Relaxed structures: P-3m1 Ag2F(10-10) on I4/mmm Ca4P2O(001)

5 cells of Ag2F(10-10) on 4 of Ca4P2O(001), with [1-21-3] along [1-10]; the film is strained by −0.8% and −4.5% in the plane and +3.5% along its normal. The learned potential PET-MAD placed the film on the substrate, for up to three pairs of terminations. DFT then relaxed up to 6 Å on each side of the interface, with the rest of the substrate held and the rest of the film rigid, and the same atoms of each slab alone.

The interface (50 Ag, 48 Ca, 25 F, 12 O and 24 P atoms), relaxed in r2SCAN+rVV10:
159
Lattice="4.4829 4.4829 0 -8.9659 8.9659 0 0 0 48" pbc="T T F"
Ca 0.003 0.005 6.811
Ca -4.481 4.488 6.811
Ca 0.003 4.488 6.811
Ca -4.481 8.971 6.811
P 2.236 2.239 7.26
P -2.247 6.722 7.26
P 2.236 6.722 7.26
P -2.247 11.205 7.26
Ca -0.003 2.241 9.324
Ca -2.244 4.482 9.321
O -0.001 4.481 9.28
Ca 2.239 4.482 9.321
O 4.482 4.481 9.28
Ca -4.486 6.724 9.324
Ca -0.003 6.724 9.324
Ca -6.727 8.965 9.321
O -4.484 8.964 9.28
Ca -2.244 8.965 9.321
O -0.001 8.964 9.28
Ca -4.486 11.207 9.324
P -2.241 2.241 11.381
P 2.241 2.241 11.381
P -6.724 6.724 11.381
P -2.241 6.724 11.381
Ca 0 0 11.94
Ca -4.483 4.483 11.94
Ca 0 4.483 11.94
Ca -4.483 8.966 11.94
Ca -2.241 2.241 14.244
Ca 2.241 2.241 14.244
Ca -6.724 6.724 14.244
Ca -2.241 6.724 14.244
P 0 0 14.803
P -4.483 4.483 14.803
P 0 4.483 14.803
P -4.483 8.966 14.803
O -2.241 2.241 16.844
Ca 0 2.241 16.844
O 2.241 2.241 16.844
Ca -2.241 4.483 16.844
Ca 2.241 4.483 16.844
O -6.724 6.724 16.844
Ca -4.483 6.724 16.844
O -2.241 6.724 16.844
Ca 0 6.724 16.844
Ca -6.724 8.966 16.844
Ca -2.242 8.966 16.844
Ca -4.483 11.207 16.844
P 0 0 18.885
P -4.483 4.483 18.885
P 0 4.483 18.885
P -4.483 8.966 18.885
Ca -2.241 2.241 19.444
Ca 2.241 2.241 19.444
Ca -6.724 6.724 19.444
Ca -2.241 6.724 19.444
Ca 0 0 21.748
Ca -4.483 4.483 21.748
Ca 0 4.483 21.748
Ca -4.483 8.966 21.748
P -2.241 2.241 22.307
P 2.241 2.241 22.307
P -6.724 6.724 22.307
P -2.241 6.724 22.307
O -4.471 13.399 24.031
O -4.498 4.541 24.055
O -4.483 8.956 24.069
Ca -2.263 4.493 24.228
Ca -0.008 2.178 24.313
O 0.022 4.484 24.309
Ca 2.289 4.509 24.348
Ca 0.025 6.793 24.348
Ca -6.724 8.944 24.261
Ca -2.24 8.977 24.269
Ca -4.507 11.187 24.407
Ca -4.463 6.743 24.525
P -2.259 2.383 26.23
P 2.088 2.273 26.407
P -2.105 6.573 26.42
P -2.26 11.142 26.504
Ca -0.058 4.389 26.696
Ag -7.094 8.944 27.315
Ag -2.255 8.856 27.392
Ca -3.525 4.489 27.941
Ca -4.65 10.935 28.183
F 0.634 4.822 28.725
Ca 2.635 5.681 28.661
Ag -1.039 6.738 28.658
Ag 1.252 2.25 28.806
Ag -5.993 6.845 28.94
F 3.483 3.703 29.235
F -2.456 3.211 29.479
F -4.56 9.228 29.506
F -3.727 5.862 29.612
Ag -2.405 8.358 30.375
Ag -8.33 9.227 30.608
Ag -0.451 2.896 30.867
Ag -1.638 5.52 30.955
Ag -3.26 10.983 30.965
Ag 0.113 7.58 31.236
Ag -5.916 8.455 31.521
Ag 2.075 2.315 31.608
Ag -5.201 5.755 31.602
Ag 1.024 4.984 31.789
F 3.309 4.197 32.259
F -3.814 7.72 32.324
F -2.203 2.347 32.381
F -3.199 4.855 32.496
F -4.881 10.41 32.493
Ag -1.768 6.994 33.341
Ag -0.018 1.58 33.38
Ag -2.716 9.63 33.432
Ag -3.58 12.39 33.387
Ag -0.995 4.247 33.46
Ag 1.619 3.62 34.296
Ag 0.708 6.321 34.317
Ag -5.536 7.207 34.257
Ag -0.188 9.009 34.339
Ag -6.449 9.903 34.321
F -2.526 3.724 35.183
F 2.853 5.517 35.183
F -3.423 6.414 35.183
F -4.319 9.104 35.183
F -5.216 11.793 35.183
Ag -0.449 2.97 36.055
Ag -1.345 5.659 36.055
Ag -2.242 8.349 36.055
Ag -8.518 9.246 36.055
Ag -3.138 11.039 36.055
Ag 2.119 2.318 36.965
Ag 1.223 5.008 36.965
Ag -5.053 5.904 36.965
Ag 0.326 7.697 36.965
Ag -5.95 8.594 36.965
F -2.267 2.355 38.128
F 3.113 4.148 38.128
F -3.163 5.045 38.128
F -4.06 7.735 38.128
F -4.956 10.425 38.128
Ag -0.012 1.619 38.568
Ag -0.909 4.309 38.568
Ag -1.805 6.999 38.568
Ag -2.702 9.688 38.568
Ag -3.599 12.378 38.568
Ag 1.435 3.599 39.915
Ag 0.538 6.289 39.915
Ag -5.738 7.185 39.915
Ag -0.358 8.979 39.915
Ag -6.634 9.875 39.915
Ag -0.035 0.116 40.954
Ag -0.932 2.806 40.954
Ag -1.828 5.496 40.954
Ag -2.725 8.185 40.954
Ag -3.622 10.875 40.954
F -3.089 3.584 41.188
F 2.29 5.378 41.188
F -3.986 6.274 41.188
F -4.882 8.964 41.188
F -5.779 11.654 41.188

The strained slab of P-3m1 Ag2F(10-10) alone (50 Ag and 25 F atoms), relaxed in r2SCAN+rVV10:
75
Lattice="4.4829 4.4829 0 -8.9659 8.9659 0 0 0 25.6" pbc="T T F"
F -1.083 1.233 6.792
F -1.978 3.923 6.786
F -2.876 6.613 6.788
F -3.772 9.303 6.785
F -4.672 11.992 6.79
Ag 2.136 3.801 7.056
Ag -4.136 4.698 7.056
Ag 1.244 6.492 7.056
Ag -5.031 7.388 7.056
Ag -5.931 10.075 7.056
Ag -0.233 3.011 8.075
Ag -1.127 5.701 8.068
Ag -2.025 8.391 8.071
Ag -8.302 9.286 8.074
Ag -2.92 11.081 8.067
Ag 2.109 2.296 9.424
Ag 1.211 4.986 9.423
Ag -5.064 5.882 9.423
Ag 0.314 7.676 9.424
Ag -5.961 8.572 9.424
F -1.903 2.456 9.869
F 3.476 4.25 9.87
F -2.797 5.147 9.864
F -3.695 7.836 9.866
F -4.59 10.527 9.863
Ag -0.006 1.599 11.013
Ag -0.904 4.288 11.013
Ag -1.8 6.978 11.013
Ag -2.696 9.668 11.012
Ag -3.593 12.357 11.013
Ag 1.631 3.63 11.947
Ag 0.735 6.32 11.947
Ag -5.542 7.216 11.948
Ag -0.162 9.01 11.947
Ag -6.438 9.906 11.947
F -2.523 3.725 12.814
F 2.857 5.519 12.814
F -3.419 6.415 12.814
F -4.316 9.105 12.814
F -5.213 11.795 12.814
Ag -0.445 2.971 13.686
Ag -1.342 5.661 13.686
Ag -2.238 8.351 13.686
Ag -8.514 9.247 13.686
Ag -3.135 11.04 13.686
Ag 2.123 2.319 14.596
Ag 1.226 5.009 14.596
Ag -5.05 5.906 14.596
Ag 0.33 7.699 14.596
Ag -5.946 8.595 14.596
F -2.263 2.357 15.759
F 3.117 4.15 15.759
F -3.16 5.046 15.759
F -4.056 7.736 15.759
F -4.953 10.426 15.759
Ag -0.009 1.62 16.199
Ag -0.905 4.31 16.199
Ag -1.802 7 16.199
Ag -2.698 9.69 16.199
Ag -3.595 12.38 16.199
Ag 1.439 3.6 17.546
Ag 0.542 6.29 17.546
Ag -5.734 7.187 17.546
Ag -0.355 8.98 17.546
Ag -6.631 9.877 17.546
Ag -0.032 0.118 18.585
Ag -0.928 2.807 18.585
Ag -1.825 5.497 18.585
Ag -2.721 8.187 18.585
Ag -3.618 10.877 18.585
F -3.086 3.586 18.819
F 2.294 5.379 18.819
F -3.982 6.276 18.819
F -4.879 8.965 18.819
F -5.775 11.655 18.819
